Relaxed structures: Pnma GdScO3(110) on P3121 GeO2(10-10)

1 cell of GdScO3(110) on 2 of GeO2(10-10), with [001] along [0001]; the film is strained by +3.7% and +0.8% in the plane and −1.2% along its normal. The learned potential PET-MAD placed the film on the substrate, for up to three pairs of terminations. DFT then relaxed up to 6 Å on each side of the interface, with the rest of the substrate held and the rest of the film rigid, and the same atoms of each slab alone.

The interface (16 Gd, 30 Ge, 108 O and 16 Sc atoms), relaxed in r2SCAN+rVV10:
170
Lattice="0 5.6507 0 -9.855 0 0 0 0 51.84" pbc="T T F"
O -6.414 0.476 6.748
O -1.487 0.476 6.748
O -5.864 3.279 6.714
O -0.936 3.279 6.714
Ge -6.486 4.616 7.637
Ge -1.559 4.616 7.637
Ge -5.712 1.817 7.651
Ge -0.784 1.817 7.651
O -8.991 1.375 7.999
O -4.063 1.375 7.999
O -8.134 4.321 8.128
O -3.207 4.321 8.128
Ge -8.94 5.577 9.014
Ge -4.013 5.577 9.014
O -6.394 2.227 9.19
O -1.467 2.227 9.19
O -5.634 4.967 9.17
O -0.706 4.967 9.17
O -8.238 0.401 10.52
O -3.311 0.401 10.52
Ge -7.2 1.804 10.671
Ge -2.273 1.804 10.671
O -8.148 3.222 11.018
O -3.22 3.222 11.018
O -6.095 1.395 11.974
O -1.168 1.395 11.974
O -5.486 4.255 12.325
O -0.559 4.255 12.325
Ge -8.755 3.767 12.559
Ge -3.827 3.767 12.559
Ge -6.291 0 13.016
Ge -1.364 0 13.016
O -7.95 5.162 13.251
O -3.022 5.162 13.251
O -8.559 2.372 13.602
O -3.632 2.372 13.602
O -5.665 0.488 14.57
O -0.737 0.488 14.57
Ge -9.591 1.884 14.921
Ge -4.664 1.884 14.921
O -5.665 3.279 15.273
O -0.737 3.279 15.273
O -8.559 1.395 16.241
O -3.632 1.395 16.241
O -7.95 4.255 16.593
O -3.022 4.255 16.593
Ge -6.291 3.767 16.827
Ge -1.364 3.767 16.827
Ge -8.755 0 17.284
Ge -3.827 0 17.284
O -5.486 5.162 17.518
O -0.559 5.162 17.518
O -6.095 2.372 17.869
O -1.168 2.372 17.869
O -8.129 0.488 18.837
O -3.201 0.488 18.837
Ge -7.128 1.884 19.189
Ge -2.2 1.884 19.189
O -8.129 3.279 19.541
O -3.201 3.279 19.541
O -6.095 1.395 20.508
O -1.168 1.395 20.508
O -5.486 4.255 20.86
O -0.559 4.255 20.86
Ge -8.755 3.767 21.094
Ge -3.827 3.767 21.094
Ge -6.286 5.646 21.514
Ge -1.357 0.008 21.558
O -7.938 5.166 21.763
O -3.015 5.155 21.783
O -3.561 2.346 22.069
O -8.692 2.459 22.303
O -5.611 0.548 23.007
O -0.75 0.47 23.123
Ge -4.622 1.936 23.382
O -5.577 3.399 23.561
Ge -9.659 1.852 23.653
O -0.841 3.141 24.246
O -3.579 1.66 24.754
O -7.898 3.956 24.816
O -8.691 1.057 24.943
Ge -6.131 4.187 25.009
O -3.185 4.579 25.388
O -5.714 0.184 25.454
Ge -1.74 3.601 25.721
Ge -8.877 5.078 25.761
Ge -3.958 0.415 25.936
O -0.683 4.965 26.274
O -5.641 3.293 26.414
O -2.032 2.302 26.799
Gd -7.265 1.82 26.948
O -7.894 5.33 27.191
O -9.097 2.801 27.384
O -4.364 0.489 27.619
Sc -0.726 1.728 28.259
Sc -5.398 4.296 28.311
O -6.673 2.77 28.864
O -3.853 3.612 29.222
Gd -8.689 4.242 29.163
O -1.988 0.604 29.523
O -9.051 0.846 29.543
O -0.821 3.219 29.578
Gd -4.061 1.452 29.717
O -6.172 5.5 29.774
Sc -2.312 4.38 30.41
Sc -7.282 1.517 30.523
O -8.26 3.236 31.138
Gd -0.596 1.564 31.366
O -5.494 2.191 31.423
O -3.806 5.458 31.573
O -2.64 2.624 31.667
Gd -5.841 4.404 31.892
O -0.897 5.009 31.883
O -7.854 0.362 32.161
Sc -4.035 1.502 32.781
Sc -8.962 4.329 32.782
O -0.197 2.59 33.376
O -7.171 3.616 33.683
Gd -2.239 4.235 33.664
O -5.509 0.404 33.889
O -4.263 3.263 33.956
O -2.633 0.764 34.185
Gd -7.533 1.429 34.186
O -9.578 5.438 34.483
Sc -0.808 1.5 35.075
Sc -5.736 4.329 35.077
O -1.896 3.213 35.672
Gd -3.934 1.581 35.966
O -8.836 2.236 35.97
O -7.208 5.393 36.199
O -5.959 2.603 36.264
Gd -9.232 4.418 36.49
O -4.299 5.04 36.474
O -1.414 0.413 36.779
Sc -7.435 1.502 37.371
Sc -2.507 4.329 37.372
O -3.597 2.59 37.966
O -0.716 3.616 38.274
Gd -5.639 4.235 38.254
O -8.909 0.404 38.48
O -7.663 3.263 38.546
O -6.032 0.764 38.776
Gd -1.078 1.429 38.776
O -3.123 5.438 39.074
Sc -4.207 1.5 39.666
Sc -9.135 4.329 39.667
O -5.287 3.22 40.191
Gd -7.4 1.559 40.488
O -2.393 2.233 40.538
O -0.718 5.477 40.747
O -9.382 2.587 40.814
Gd -2.682 4.417 41.001
O -7.701 5.041 41.019
O -4.81 0.353 41.322
Sc -5.893 4.322 41.797
Sc -0.975 1.573 42.06
O -6.94 2.587 42.41
Gd -9.014 4.383 42.832
O -2.522 0.368 42.93
O -4.126 3.526 42.893
O -1.215 3.434 43.019
O -9.348 0.819 43.318
Gd -4.601 1.26 43.383
O -6.513 5.503 43.505
Sc -2.727 4.424 44.044
Sc -7.665 1.716 44.054
O -8.202 3.546 44.706
O -5.856 2.12 45.017
O -4.13 5.239 45.142
Gd -6.063 4.212 45.161

The strained slab of Pnma GdScO3(110) alone (16 Gd, 48 O and 16 Sc atoms), relaxed in r2SCAN+rVV10:
80
Lattice="0 5.6507 0 -9.855 0 0 0 0 32" pbc="T T F"
Gd -7.122 1.343 7.015
O -9.079 2.408 7.037
O -7.3 4.869 7.134
O -4.956 0.658 7.474
Sc -0.605 1.569 8.133
Sc -5.508 4.495 8.126
O -6.646 2.632 8.711
Gd -8.576 4.053 8.824
O -3.839 3.617 8.896
O -2.075 0.556 9.181
O -9.012 0.697 9.243
O -0.812 3.14 9.273
Gd -4.17 1.495 9.397
O -6.25 5.382 9.756
Sc -2.343 4.356 10.138
Sc -7.288 1.453 10.396
O -8.374 3.118 10.906
Gd -0.628 1.553 11.182
O -5.511 2.151 11.231
O -3.786 5.41 11.368
O -2.633 2.615 11.454
O -0.912 4.99 11.639
Gd -5.792 4.358 11.726
O -7.907 0.33 11.989
Sc -4.049 1.461 12.556
Sc -8.977 4.289 12.557
O -0.211 2.55 13.15
Gd -2.253 4.195 13.438
O -7.185 3.576 13.458
O -5.523 0.364 13.664
O -4.277 3.223 13.73
O -2.647 0.724 13.96
Gd -7.547 1.389 13.96
O -9.592 5.398 14.258
Sc -0.822 1.46 14.85
Sc -5.75 4.289 14.852
O -1.91 3.173 15.446
Gd -3.948 1.54 15.741
O -8.85 2.196 15.745
O -5.973 2.563 16.039
O -7.222 5.352 15.974
O -4.313 5 16.248
Gd -9.246 4.378 16.265
O -1.429 0.373 16.554
Sc -7.449 1.461 17.146
Sc -2.521 4.289 17.147
O -3.611 2.55 17.741
O -0.73 3.576 18.048
Gd -5.653 4.195 18.029
O -8.923 0.364 18.254
O -7.677 3.223 18.321
O -6.047 0.724 18.55
Gd -1.092 1.389 18.551
O -3.137 5.398 18.848
Sc -4.221 1.46 19.44
Sc -9.149 4.289 19.442
O -5.301 3.179 19.966
Gd -7.414 1.519 20.262
O -2.407 2.193 20.313
O -0.733 5.437 20.521
O -9.396 2.547 20.589
Gd -2.696 4.377 20.775
O -7.715 5.001 20.794
O -4.824 0.313 21.096
Sc -5.907 4.282 21.572
Sc -0.989 1.533 21.835
O -6.954 2.546 22.185
Gd -9.028 4.343 22.607
O -2.536 0.328 22.705
O -4.14 3.486 22.668
O -1.229 3.394 22.794
O -9.362 0.779 23.093
Gd -4.615 1.219 23.158
O -6.527 5.463 23.279
Sc -7.679 1.676 23.828
Sc -2.741 4.384 23.819
O -8.216 3.506 24.48
O -5.87 2.08 24.791
Gd -6.077 4.171 24.936
O -4.144 5.199 24.917

The interface (16 Gd, 30 Ge, 108 O and 16 Sc atoms), relaxed in r2SCAN+rVV10:
170
Lattice="0 5.6507 0 -9.855 0 0 0 0 51.84" pbc="T T F"
O -6.414 0.476 6.71
O -1.487 0.476 6.71
O -5.864 3.279 6.676
O -0.936 3.279 6.676
Ge -5.712 1.817 7.613
Ge -0.784 1.817 7.613
Ge -6.486 4.616 7.599
Ge -1.559 4.616 7.599
O -8.991 1.375 7.962
O -4.063 1.375 7.962
O -8.134 4.321 8.09
O -3.207 4.321 8.09
Ge -8.94 5.577 8.977
Ge -4.013 5.577 8.977
O -5.634 4.967 9.132
O -0.706 4.967 9.132
O -6.394 2.227 9.152
O -1.467 2.227 9.152
O -8.238 0.401 10.482
O -3.311 0.401 10.482
Ge -7.2 1.804 10.633
Ge -2.273 1.804 10.633
O -8.148 3.222 10.98
O -3.22 3.222 10.98
O -6.095 1.395 11.936
O -1.168 1.395 11.936
O -5.486 4.255 12.287
O -0.559 4.255 12.287
Ge -8.755 3.767 12.522
Ge -3.827 3.767 12.522
Ge -6.291 0 12.978
Ge -1.364 0 12.978
O -7.95 5.162 13.213
O -3.022 5.162 13.213
O -8.559 2.372 13.564
O -3.632 2.372 13.564
O -5.665 0.488 14.532
O -0.737 0.488 14.532
Ge -9.591 1.884 14.884
Ge -4.664 1.884 14.884
O -5.665 3.279 15.235
O -0.737 3.279 15.235
O -8.559 1.395 16.203
O -3.632 1.395 16.203
O -7.95 4.255 16.555
O -3.022 4.255 16.555
Ge -6.291 3.767 16.789
Ge -1.364 3.767 16.789
Ge -8.755 0 17.246
Ge -3.827 0 17.246
O -5.486 5.162 17.48
O -0.559 5.162 17.48
O -6.095 2.372 17.832
O -1.168 2.372 17.832
O -8.129 0.488 18.799
O -3.201 0.488 18.799
Ge -7.128 1.884 19.151
Ge -2.2 1.884 19.151
O -8.129 3.279 19.503
O -3.201 3.279 19.503
O -6.095 1.395 20.47
O -1.168 1.395 20.47
O -5.486 4.255 20.822
O -0.559 4.255 20.822
Ge -8.755 3.767 21.056
Ge -3.827 3.767 21.056
Ge -1.33 0.01 21.527
Ge -6.3 5.648 21.492
O -2.994 5.146 21.746
O -7.935 5.141 21.769
O -8.558 2.316 22.004
O -3.695 2.441 22.212
O -5.565 0.367 23.04
O -0.828 0.675 23.053
Ge -9.565 1.984 23.436
Ge -4.676 1.792 23.479
O -0.276 3.696 23.572
O -8.084 1.148 24.221
O -5.758 3.006 24.155
O -3.681 1.275 24.845
O -2.791 4.075 24.91
Ge -1.074 3.731 25.19
O -0.54 2.033 25.257
Ge -8.396 0.056 25.476
Ge -3.647 5.38 25.657
Ge -6.113 3.399 25.808
O -0.214 5.19 25.806
O -7.78 4.053 25.926
O -5.272 4.917 26.108
O -5.961 2.141 27.014
O -8.423 0.724 27.114
O -2.912 0.256 27.185
O -1.215 3.544 27.205
Gd -0.861 1.35 27.299
Sc -9.113 4.305 27.86
Sc -4.132 1.753 28.08
O -4.435 3.646 28.589
Gd -7.222 1.392 28.897
O -9.211 2.609 29.037
O -2.316 1.988 29.078
O -0.377 5.442 29.093
Gd -2.397 4.22 29.174
O -7.463 4.834 29.18
O -4.979 0.732 29.535
Sc -5.588 4.354 30.114
Sc -0.742 1.484 30.319
O -6.737 2.702 30.782
Gd -8.702 4.245 31.053
O -3.833 3.73 31.155
O -2.126 0.492 31.437
O -0.927 3.272 31.366
O -9.05 0.833 31.544
Gd -4.189 1.496 31.603
O -6.252 5.491 31.852
Sc -7.302 1.543 32.484
Sc -2.374 4.37 32.483
O -8.391 3.282 33.078
Gd -0.579 1.637 33.365
O -5.511 2.256 33.385
O -3.848 5.468 33.591
O -2.603 2.609 33.657
Gd -5.873 4.443 33.888
O -0.972 5.108 33.887
O -7.918 0.434 34.185
Sc -4.075 1.543 34.779
Sc -9.002 4.372 34.777
O -0.236 2.659 35.373
O -7.176 3.635 35.672
Gd -2.273 4.291 35.668
O -5.547 0.479 35.901
O -4.298 3.269 35.966
O -2.639 0.832 36.175
Gd -7.571 1.454 36.192
O -9.609 5.459 36.481
Sc -0.847 1.543 37.074
Sc -5.774 4.37 37.073
O -1.936 3.282 37.668
Gd -3.978 1.637 37.956
O -8.91 2.256 37.975
O -6.003 2.609 38.248
O -7.248 5.468 38.181
Gd -9.272 4.443 38.478
O -4.372 5.108 38.477
O -1.462 0.434 38.775
Sc -7.475 1.543 39.369
Sc -2.547 4.372 39.367
O -3.687 2.66 39.954
O -0.735 3.672 40.228
Gd -5.625 4.234 40.207
O -8.984 0.459 40.333
O -7.678 3.308 40.556
Gd -1.143 1.476 40.752
O -6.065 0.749 40.865
O -3.111 5.483 41.001
Sc -9.168 4.489 41.545
Sc -4.243 1.404 41.743
O -5.407 3.172 42.269
O -2.479 2.216 42.481
Gd -7.45 1.894 42.622
O -9.465 2.74 42.7
O -0.741 5.568 42.657
Gd -2.636 4.388 42.961
O -7.764 5.379 43.001
O -4.428 0.055 43.429
Sc -6.048 4.503 43.619
Sc -0.934 1.777 43.956
O -7.246 3.209 44.456
O -1.398 3.605 44.647
Gd -9.277 4.528 44.605
O -9.686 0.817 45.201

The strained slab of Pnma GdScO3(110) alone (16 Gd, 48 O and 16 Sc atoms), relaxed in r2SCAN+rVV10:
80
Lattice="0 5.6507 0 -9.855 0 0 0 0 32" pbc="T T F"
O -0.22 3.674 6.742
O -8.427 0.769 7.235
Gd -0.58 1.666 7.267
O -2.6 0.355 7.429
Sc -8.898 4.597 7.944
Sc -3.786 1.651 8.267
O -5.366 2.89 8.499
O -2.093 2.495 8.938
Gd -7.185 1.559 8.958
O -9.098 2.757 9.236
O -0.345 5.59 9.202
Gd -2.37 4.697 9.3
O -7.33 5.009 9.383
O -4.424 0.34 9.629
Sc -5.579 4.23 10.16
Sc -0.66 1.67 10.357
O -6.702 2.671 10.937
O -3.778 3.609 11.095
Gd -8.671 4.313 11.158
O -2.125 0.47 11.365
O -9.067 0.884 11.649
O -0.872 3.302 11.562
Gd -4.201 1.416 11.715
O -6.19 5.488 11.932
Sc -7.29 1.54 12.562
Sc -2.362 4.368 12.561
O -8.379 3.279 13.156
Gd -0.567 1.634 13.444
O -5.499 2.254 13.464
O -2.591 2.607 13.736
O -3.836 5.465 13.67
Gd -5.861 4.44 13.966
O -0.96 5.106 13.965
O -7.906 0.431 14.263
Sc -4.063 1.54 14.857
Sc -8.99 4.369 14.855
O -0.224 2.657 15.452
Gd -2.261 4.289 15.746
O -7.164 3.633 15.75
O -5.535 0.477 15.979
O -4.286 3.267 16.044
O -2.627 0.829 16.254
Gd -7.559 1.451 16.271
O -9.597 5.457 16.559
Sc -0.835 1.54 17.153
Sc -5.762 4.368 17.152
O -1.924 3.279 17.746
Gd -3.966 1.634 18.034
O -8.898 2.254 18.054
O -5.991 2.607 18.326
O -7.236 5.465 18.26
Gd -9.26 4.44 18.556
O -4.36 5.106 18.556
O -1.45 0.431 18.854
Sc -7.463 1.54 19.448
Sc -2.535 4.369 19.446
O -3.675 2.658 20.033
O -0.723 3.67 20.307
Gd -5.613 4.232 20.286
O -8.972 0.457 20.412
O -7.666 3.305 20.634
Gd -1.131 1.474 20.831
O -6.053 0.746 20.943
O -3.099 5.48 21.08
Sc -9.156 4.487 21.624
Sc -4.231 1.401 21.821
O -5.395 3.17 22.347
O -2.467 2.214 22.559
Gd -7.438 1.891 22.701
O -0.729 5.566 22.736
O -9.453 2.738 22.779
Gd -2.624 4.386 23.039
O -7.752 5.377 23.08
O -4.416 0.053 23.508
Sc -6.036 4.5 23.697
Sc -0.922 1.774 24.035
O -7.234 3.207 24.534
O -1.386 3.603 24.725
Gd -9.265 4.526 24.684
O -9.674 0.815 25.279

The interface (16 Gd, 30 Ge, 108 O and 16 Sc atoms), relaxed in r2SCAN+rVV10:
170
Lattice="0 5.6507 0 -9.855 0 0 0 0 53.76" pbc="T T F"
O -8.572 1.756 7.105
O -3.645 1.756 7.105
O -7.975 4.441 7.51
O -3.048 4.441 7.51
Ge -8.735 0.377 7.986
Ge -3.807 0.377 7.986
Ge -6.495 4.082 8.247
Ge -1.567 4.082 8.247
O -5.455 5.41 8.359
O -0.527 5.41 8.359
O -6.064 2.586 8.939
O -1.136 2.586 8.939
O -8.028 0.457 9.663
O -3.101 0.457 9.663
Ge -7.145 1.862 10.157
Ge -2.217 1.862 10.157
O -8.128 3.269 10.522
O -3.201 3.269 10.522
O -6.102 1.383 11.467
O -1.175 1.383 11.467
O -5.481 4.265 11.824
O -0.553 4.265 11.824
Ge -8.756 3.767 12.072
Ge -3.828 3.767 12.072
Ge -6.291 0 12.522
Ge -1.364 0 12.522
O -7.95 5.162 12.757
O -3.022 5.162 12.757
O -8.559 2.372 13.108
O -3.632 2.372 13.108
O -5.665 0.488 14.076
O -0.737 0.488 14.076
Ge -9.591 1.884 14.428
Ge -4.664 1.884 14.428
O -5.665 3.279 14.78
O -0.737 3.279 14.78
O -8.559 1.395 15.747
O -3.632 1.395 15.747
O -7.95 4.255 16.099
O -3.022 4.255 16.099
Ge -6.291 3.767 16.333
Ge -1.364 3.767 16.333
Ge -8.755 0 16.79
Ge -3.827 0 16.79
O -5.486 5.162 17.024
O -0.559 5.162 17.024
O -6.095 2.372 17.376
O -1.168 2.372 17.376
O -8.129 0.488 18.343
O -3.201 0.488 18.343
Ge -7.128 1.884 18.695
Ge -2.2 1.884 18.695
O -8.129 3.279 19.047
O -3.201 3.279 19.047
O -6.095 1.395 20.014
O -1.168 1.395 20.014
O -5.486 4.255 20.366
O -0.559 4.255 20.366
Ge -8.755 3.767 20.6
Ge -3.827 3.767 20.6
Ge -6.291 0 21.057
Ge -1.364 0 21.057
O -7.95 5.162 21.291
O -3.022 5.162 21.291
O -8.559 2.372 21.643
O -3.632 2.372 21.643
O -5.661 0.491 22.608
O -0.761 0.505 22.61
Ge -9.616 1.899 22.939
Ge -4.61 1.837 22.986
O -5.508 3.267 23.424
O -0.725 3.304 23.353
O -8.532 1.413 24.199
O -3.534 1.293 24.254
O -7.8 4.313 24.642
Ge -6.181 3.744 24.961
Ge -1.227 3.675 24.987
O -2.886 4.206 25.009
Ge -8.624 0.064 25.276
Ge -3.732 0.027 25.439
O -5.367 5.144 25.633
O -0.337 5.006 25.695
O -1.081 2.114 25.786
O -6.239 2.302 25.94
O -8.058 0.63 26.812
O -3.265 0.677 27.023
Ge -1.795 1.628 27.317
Ge -7.104 2.254 27.503
O -6.424 3.877 28.04
O -8.717 2.846 28.095
O -1.824 3.045 28.339
O -0.834 0.516 28.367
Gd -8.459 5.035 28.626
O -6.517 1.123 28.774
Sc -5.428 5.01 29.371
Sc -0.277 2.239 29.494
O -4.053 3.793 30.105
Gd -2.101 4.974 30.168
O -0.054 4.053 30.48
O -7.039 4.467 30.481
O -8.754 1.159 30.559
O -1.775 1.529 30.837
Gd -6.706 2.176 30.848
O -4.763 0.762 30.954
Sc -3.565 2.364 31.582
Sc -8.518 5.133 31.756
O -2.364 4.006 32.254
Gd -0.504 2.369 32.618
O -5.366 3.034 32.59
O -7.056 0.611 32.789
O -8.296 3.39 32.881
Gd -5.001 5.261 33.019
O -0.092 0.189 33.106
O -2.995 1.197 33.348
Sc -6.831 2.325 33.97
Sc -1.903 5.153 33.971
O -0.814 3.414 34.565
O -3.695 4.439 34.872
Gd -8.626 5.059 34.852
O -5.357 1.228 35.078
O -6.602 4.087 35.144
O -8.233 1.587 35.374
Gd -3.333 2.253 35.374
O -1.287 0.611 35.672
Sc -0.203 2.324 36.264
Sc -5.13 5.153 36.266
O -8.969 4.037 36.86
Gd -6.932 2.404 37.155
O -2.029 3.06 37.159
O -3.657 0.566 37.388
O -4.907 3.427 37.453
O -6.567 0.213 37.662
Gd -1.634 5.242 37.679
O -9.451 1.236 37.968
Sc -3.431 2.325 38.56
Sc -8.358 5.153 38.561
O -7.269 3.414 39.155
Gd -5.227 5.059 39.443
O -0.295 4.439 39.462
O -1.957 1.228 39.668
O -3.203 4.087 39.735
O -4.833 1.587 39.964
Gd -9.788 2.253 39.965
O -7.743 0.611 40.262
Sc -6.658 2.324 40.854
Sc -1.73 5.153 40.856
O -5.519 4.035 41.441
Gd -3.58 2.462 41.694
O -8.47 3.024 41.715
O -0.221 0.586 41.82
O -1.527 3.388 42.042
Gd -8.062 5.22 42.239
O -3.14 0.296 42.352
O -6.094 1.213 42.488
Sc -0.037 2.207 43.032
Sc -4.962 5.292 43.23
O -3.798 3.523 43.755
O -6.726 4.479 43.968
O -8.464 1.127 44.144
Gd -1.755 4.802 44.109
O -9.595 3.955 44.187
Gd -6.569 2.307 44.447
O -1.441 1.317 44.488
O -4.777 0.99 44.916
Sc -3.157 2.193 45.106
Sc -8.271 4.919 45.443
O -1.958 3.487 45.943
Gd -9.783 2.167 46.092
O -7.807 3.091 46.134
O -9.374 0.228 46.688
